Relaxed structures from a DFT study of interstitial H near the interface of pseudomorphic Si0.75Ge0.25 on Si(001)

They can include metastable forms and reference structures, such as a clean host or a free molecule. Learned potentials proposed many of the starting structures, and made any amorphous part.

A periodic cell (Ge60HSi420, charge -1), relaxed in HSE06:
481
Lattice="12.174 12.174 0 -12.174 12.174 0 0 0 32.9198" pbc="T T T"
Si -0.61 1.855 0.689
Ge -1.829 5.474 0.714
Si 1.829 6.683 0.706
Si -6.706 7.927 0.703
Si 5.469 7.928 0.705
Ge -3.054 9.135 0.711
Ge 9.12 9.135 0.71
Ge 0.629 10.307 0.686
Si -7.905 11.565 0.712
Si 4.27 11.565 0.713
Si -4.261 12.771 0.685
Si 7.914 12.773 0.684
Si -0.611 14.028 0.69
Si -9.138 15.204 0.707
Si 3.036 15.205 0.71
Si -5.496 16.462 0.686
Si 6.678 16.462 0.687
Ge -1.832 17.647 0.711
Si 1.829 18.857 0.706
Ge 0.63 22.481 0.686
Ge 0.013 0.025 2.084
Si -1.204 3.631 2.105
Si 2.405 4.848 2.057
Si -6.068 6.111 2.051
Si 6.106 6.11 2.051
Si -2.422 7.31 2.119
Si 1.231 8.477 2.106
Si -7.318 9.739 2.085
Si 4.856 9.739 2.086
Si -3.705 10.979 2.087
Si 8.47 10.979 2.085
Ge 0.013 12.199 2.086
Si -8.515 13.389 2.077
Si 3.66 13.389 2.079
Ge -4.864 14.618 2.08
Ge 7.31 14.618 2.08
Si -1.205 15.806 2.104
Si 2.404 17.024 2.058
Si -2.423 19.483 2.118
Si 1.231 20.652 2.106
Ge 4.248 5.496 3.436
Si -4.263 6.711 3.435
Ge 4.248 17.671 3.437
Si -4.263 18.885 3.435
Si -3.01 3.029 3.477
Si 0.603 4.275 3.459
Si -0.592 7.893 3.476
Si -9.134 9.136 3.465
Si 3.039 9.136 3.465
Si -5.506 10.353 3.461
Si 6.669 10.354 3.461
Ge -1.869 11.569 3.498
Ge 10.305 11.569 3.496
Si -10.309 12.785 3.466
Si 1.865 12.784 3.467
Si -6.705 13.97 3.46
Si 5.469 13.97 3.461
Si -3.01 15.203 3.477
Si 0.602 16.45 3.459
Si -0.592 20.067 3.476
Si 3.61 7.319 4.84
Si -4.88 8.516 4.788
Si 7.295 8.516 4.787
Si -1.2 9.708 4.828
Si -9.706 10.975 4.823
Si 2.468 10.975 4.823
Si -6.086 12.177 4.839
Si 6.088 12.177 4.839
Si 3.61 19.494 4.84
Si -1.2 21.882 4.827
Ge 1.21 2.434 4.871
Ge -3.641 4.879 4.854
Si 0.005 6.077 4.857
Si -2.454 13.419 4.896
Si 9.72 13.419 4.896
Ge 1.209 14.609 4.87
Ge -7.305 15.799 4.877
Ge 4.869 15.8 4.878
Ge -3.641 17.053 4.854
Si 0.005 18.251 4.857
Si 1.822 6.682 6.226
Ge -6.694 7.884 6.206
Ge 5.48 7.883 6.205
Ge -3.039 9.078 6.203
Ge 0.621 10.369 6.224
Si -7.912 11.618 6.201
Si 4.262 11.618 6.201
Si -4.288 12.816 6.224
Si 7.886 12.816 6.224
Si 1.822 18.856 6.226
Ge -3.039 21.252 6.203
Ge 0.621 22.543 6.224
Si -0.641 1.826 6.274
Si 3.03 3.049 6.288
Si -1.789 5.464 6.254
Si -0.641 14 6.274
Si 3.03 15.224 6.288
Si -5.466 16.426 6.265
Si 6.708 16.426 6.266
Si -1.789 17.638 6.254
Si 0 0.03 7.646
Si -1.216 3.651 7.642
Si 2.429 4.878 7.626
Si -2.452 7.246 7.621
Si 1.209 8.498 7.583
Ge -7.292 9.787 7.601
Ge 4.882 9.787 7.6
Ge -3.633 10.976 7.615
Ge 8.541 10.977 7.614
Si 0 12.203 7.646
Si -8.517 13.4 7.623
Si 3.657 13.399 7.622
Si -4.87 14.614 7.623
Si 7.304 14.614 7.623
Si -1.215 15.825 7.643
Si 2.429 17.052 7.626
Si -6.094 18.225 7.627
Si 6.079 18.225 7.627
Si -2.452 19.42 7.621
Si 1.208 20.672 7.583
Si 0.615 4.266 9.004
Si 4.262 5.443 8.992
Si -4.271 6.646 8.977
Ge -0.619 7.915 9.006
Ge 3.005 9.144 9.004
Si -5.462 10.356 9.005
Si 6.712 10.356 9.004
Si -1.797 11.576 9.027
Si 10.377 11.576 9.028
Si -10.34 12.806 8.993
Si 1.835 12.805 8.993
Si -6.697 14.03 8.984
Si 5.477 14.029 8.983
Si -3.048 15.204 9
Si 9.125 15.204 9
Si 0.614 16.441 9.005
Si 4.261 17.617 8.992
Si -4.27 18.82 8.977
Ge -0.619 20.09 9.006
Ge 3.005 21.318 9.004
Si 1.255 2.454 10.362
Si -3.69 4.842 10.356
Si 0.028 6.075 10.387
Ge 3.66 7.267 10.413
Ge -4.858 8.502 10.38
Ge 7.317 8.503 10.379
Si -1.22 9.763 10.415
Si -9.799 10.988 10.377
Si 2.376 10.988 10.377
Ge -6.056 12.203 10.382
Ge 6.118 12.202 10.381
Si -2.442 13.386 10.37
Si 9.732 13.386 10.371
Si 1.255 14.628 10.362
Si -7.307 15.819 10.386
Si 4.866 15.819 10.385
Si -3.689 17.017 10.357
Si 0.027 18.25 10.389
Ge 3.659 19.441 10.413
Si -1.221 21.937 10.416
Ge -0.582 1.795 11.75
Ge -1.854 5.508 11.737
Ge -0.582 13.969 11.749
Ge -1.855 17.684 11.739
Si 3.045 3.056 11.764
Si 1.809 6.672 11.798
Si -6.674 7.872 11.8
Si 5.501 7.873 11.8
Si -3.036 9.162 11.783
Si 9.138 9.162 11.783
Si 0.608 10.342 11.774
Ge -7.954 11.579 11.768
Ge 4.221 11.579 11.767
Si -4.22 12.804 11.793
Si 7.953 12.803 11.793
Si 3.045 15.23 11.763
Si -5.486 16.431 11.757
Si 6.686 16.43 11.756
Si 1.808 18.846 11.798
Si 0.608 22.516 11.774
Si -2.476 7.338 13.143
Si 1.241 8.524 13.128
Si -4.851 14.63 13.131
Si 7.321 14.629 13.129
Si -2.477 19.514 13.146
Si 1.239 20.698 13.129
Ge -1.218 3.659 13.181
Si 2.449 4.864 13.154
Ge -7.295 9.712 13.189
Ge 4.882 9.712 13.19
Si -3.644 10.972 13.157
Si 8.531 10.972 13.158
Si 0.012 12.132 13.168
Si -8.565 13.416 13.153
Si 3.61 13.416 13.153
Ge -1.219 15.832 13.181
Si 2.448 17.038 13.154
Si -6.076 18.237 13.162
Si 6.096 18.234 13.162
Si 0.011 24.306 13.169
Si 0.65 4.256 14.529
Si 4.266 5.481 14.528
Si -4.266 6.701 14.529
Ge -0.619 7.946 14.515
Si -1.821 11.556 14.522
Si 10.354 11.555 14.524
Si -10.346 12.745 14.524
Si 1.829 12.746 14.524
Ge -6.697 14.006 14.531
Ge 5.477 14.004 14.532
Si 9.089 15.248 14.542
Si -3.083 15.25 14.545
Si 0.648 16.431 14.527
Si 4.263 17.653 14.531
Si -4.267 18.879 14.534
Ge -0.62 20.121 14.517
Si 3.019 9.104 14.558
Si -5.44 10.359 14.556
Si 6.736 10.359 14.559
Si 3.018 21.279 14.559
Ge 1.23 2.415 15.926
Si -3.663 4.89 15.912
Ge 0.02 6.072 15.934
Si 3.66 7.294 15.912
Si -4.855 8.522 15.902
Si 7.319 8.525 15.912
Si -1.228 9.773 15.928
Si -9.744 10.94 15.908
Si 2.433 10.941 15.906
Si -6.09 12.152 15.928
Si 6.089 12.152 15.931
Ge -2.459 13.395 15.914
Ge 9.714 13.396 15.913
Ge 1.231 14.59 15.924
Si -7.298 15.862 15.922
Si 4.871 15.857 15.925
Si -3.659 17.068 15.915
Ge 0.018 18.244 15.933
Si 3.658 19.468 15.912
Si -1.229 21.947 15.932
Si -0.622 1.825 17.319
Si -1.849 5.464 17.299
Si 1.866 6.702 17.313
Si -6.683 7.917 17.262
Si 5.486 7.92 17.269
Si -3.043 9.13 17.282
Si 9.132 9.132 17.291
Si 0.608 10.359 17.28
Si -7.922 11.554 17.275
Si 4.254 11.554 17.276
Si -4.297 12.769 17.311
Si 7.883 12.764 17.316
Si -0.619 14.003 17.318
Si -9.091 15.234 17.299
Si 3.077 15.228 17.305
Si -5.474 16.453 17.283
Si 6.696 16.45 17.282
Si -1.849 17.648 17.305
Si 1.861 18.876 17.311
Si 0.606 22.532 17.285
Si -6.087 6.097 18.644
Si 6.092 6.101 18.647
Si -2.434 7.305 18.646
Si 1.224 8.533 18.646
Si -7.297 9.731 18.633
Si 4.872 9.737 18.644
Si -8.507 13.395 18.638
Si 3.663 13.386 18.646
Si -4.879 14.618 18.648
Si 7.296 14.617 18.644
Si 1.211 20.699 18.647
Si -1.227 3.652 18.665
Si 2.446 4.869 18.666
Si -3.661 10.946 18.655
Si 8.532 10.95 18.67
Si -0.001 12.173 18.657
Si 12.16 12.17 18.659
Si -1.228 15.828 18.662
Si 2.444 17.044 18.665
Si -2.42 19.49 18.662
Si 0.61 4.26 20.015
Si 4.272 5.484 20.016
Si -4.262 6.701 20.009
Si -0.604 7.913 20.003
Si -9.126 9.129 19.983
Si 3.047 9.136 20.01
Si -5.485 10.348 20.013
Si 6.697 10.341 20.013
Si 10.364 11.526 20.044
Si -1.83 11.561 20.011
Si -10.345 12.794 19.98
Si 1.83 12.787 20.008
Si -6.691 13.996 20.015
Si 5.481 14 20.013
Si -3.053 15.216 20.015
Si 9.12 15.211 20.014
Si 0.604 16.441 20.011
Si 4.267 17.66 20.019
Si -4.257 18.882 20.01
Si -0.611 20.127 20.036
Si -9.7 10.974 21.306
Si 1.216 2.429 21.369
Si -3.655 4.871 21.368
Si 0.002 6.09 21.369
Si 3.656 7.309 21.373
Si -4.876 8.522 21.371
Si 7.32 8.528 21.384
Si -1.22 9.736 21.369
Si 2.438 10.961 21.369
Si -6.085 12.173 21.382
Si 6.092 12.172 21.37
Si -2.433 13.39 21.371
Si 9.734 13.38 21.359
Si 1.22 14.613 21.368
Si -7.304 15.825 21.37
Si 4.872 15.827 21.372
Si -3.657 17.049 21.369
Si -0.006 18.27 21.359
Si 3.646 19.486 21.372
Si -1.09 21.953 21.465
Si -0.63 1.842 22.722
Si 3.042 3.046 22.729
Si -1.829 5.489 22.728
Si 1.827 6.699 22.73
Si -6.699 7.914 22.733
Si 5.485 7.914 22.73
Si -3.049 9.134 22.73
Si 0.608 10.35 22.727
Si -7.929 11.563 22.725
Si 4.264 11.564 22.729
Si -4.256 12.782 22.728
Si 7.917 12.776 22.732
Si -0.606 14.003 22.727
Si 3.047 15.213 22.73
Si -5.479 16.434 22.731
Si 6.697 16.433 22.734
Si -1.827 17.657 22.725
Si 1.818 18.848 22.726
Si -3.001 21.318 22.708
Si 0.874 22.613 22.923
H -9.97 10.886 23.91
Si -0.045 0.052 24.114
Si -1.221 3.665 24.087
Si 2.429 4.869 24.088
Si 6.081 6.085 24.09
Si -2.441 7.31 24.089
Si 1.214 8.524 24.088
Si -7.318 9.74 24.083
Si 4.867 9.737 24.089
Si 8.518 10.944 24.085
Si -3.656 10.959 24.092
Si -0.002 12.176 24.088
Si -8.534 13.387 24.081
Si 3.654 13.387 24.088
Si -4.871 14.606 24.089
Si 7.307 14.604 24.088
Si -1.219 15.83 24.086
Si 2.438 17.035 24.088
Si 6.082 18.259 24.09
Si -2.446 19.483 24.082
Si 1.211 20.633 24.115
Si -3.043 3.041 25.449
Si 4.255 5.475 25.447
Si -4.265 6.694 25.449
Si -0.613 7.915 25.449
Si 3.04 9.132 25.447
Si -5.488 10.342 25.442
Si 6.693 10.344 25.446
Si -1.828 11.567 25.45
Si -10.36 12.777 25.435
Si 1.824 12.785 25.448
Si -6.706 13.998 25.439
Si 5.479 13.998 25.448
Si -3.045 15.216 25.447
Si 0.607 16.437 25.448
Si -4.264 18.867 25.445
Si 3.03 21.307 25.436
Si 0.607 4.26 25.453
Si 10.322 11.574 25.456
Si 4.258 17.654 25.453
Si -0.627 20.067 25.454
Si 1.227 2.433 26.809
Si -3.657 4.865 26.807
Si -0.003 6.088 26.807
Si 3.65 7.304 26.803
Si -4.873 8.521 26.807
Si 7.305 8.519 26.805
Si -1.219 9.741 26.809
Si -9.748 10.957 26.794
Si 2.434 10.959 26.806
Si -6.098 12.171 26.802
Si 6.086 12.171 26.807
Si -2.438 13.393 26.811
Si 9.732 13.395 26.822
Si 1.215 14.612 26.808
Si -7.308 15.822 26.805
Si 4.868 15.824 26.805
Si -3.655 17.041 26.808
Si -0.006 18.256 26.82
Si 3.655 19.489 26.805
Si -1.217 21.914 26.802
Si -0.604 1.834 28.169
Si 3.042 3.051 28.172
Si -1.831 5.473 28.167
Si 1.825 6.698 28.166
Si -6.695 7.904 28.167
Si 5.478 7.909 28.16
Si -3.047 9.132 28.168
Si 9.132 9.133 28.165
Si 0.61 10.349 28.166
Si -7.927 11.563 28.163
Si 4.259 11.567 28.169
Si -4.272 12.78 28.163
Si 7.904 12.786 28.175
Si -0.61 14.003 28.171
Si 3.044 15.22 28.167
Si -5.484 16.43 28.166
Si 6.69 16.431 28.17
Si -1.832 17.642 28.175
Si 1.831 18.871 28.164
Si 0.611 22.523 28.164
Si 0.003 0.002 29.522
Si -1.22 3.652 29.535
Si 2.438 4.876 29.529
Si 6.077 6.083 29.524
Si -2.442 7.3 29.522
Si 1.221 8.525 29.526
Si -7.303 9.735 29.516
Si 4.872 9.734 29.518
Si -3.657 10.96 29.527
Si 8.52 10.958 29.529
Si 0.004 12.175 29.526
Si -8.523 13.394 29.527
Si 3.651 13.395 29.531
Si -4.878 14.603 29.529
Si 7.294 14.607 29.536
Si -1.221 15.823 29.541
Si 2.434 17.048 29.525
Si 6.081 18.256 29.529
Si -2.442 19.475 29.522
Si 1.219 20.698 29.523
Si 0.615 4.265 30.888
Si 4.256 5.482 30.898
Si -4.27 6.695 30.883
Si -0.611 7.907 30.873
Si -9.121 9.125 30.883
Si 3.054 9.125 30.886
Si -5.487 10.349 30.884
Si 6.691 10.349 30.884
Si -1.825 11.573 30.881
Si 10.351 11.574 30.881
Si -10.347 12.783 30.888
Si 1.827 12.783 30.891
Si -6.703 14 30.898
Si 5.47 14.003 30.903
Si -3.054 15.209 30.891
Si 9.123 15.214 30.891
Si 0.616 16.437 30.89
Si 4.254 17.653 30.896
Si -4.273 18.87 30.879
Si -0.61 20.081 30.873
Si 1.22 2.436 32.25
Si -3.679 4.866 32.237
Si 0.019 6.097 32.242
Si -4.901 8.515 32.238
Si 7.273 8.514 32.238
Si -1.222 9.735 32.215
Si -9.699 10.96 32.234
Si 2.475 10.96 32.236
Si -3.682 17.039 32.233
Si 0.019 18.271 32.242
Si -1.221 21.909 32.215
Si 3.65 7.306 32.266
Si -6.089 12.171 32.255
Si 6.085 12.17 32.255
Si -2.433 13.39 32.258
Si 9.742 13.391 32.256
Si 1.219 14.611 32.253
Si -7.319 15.827 32.26
Si 4.853 15.829 32.263
Si 3.648 19.479 32.263
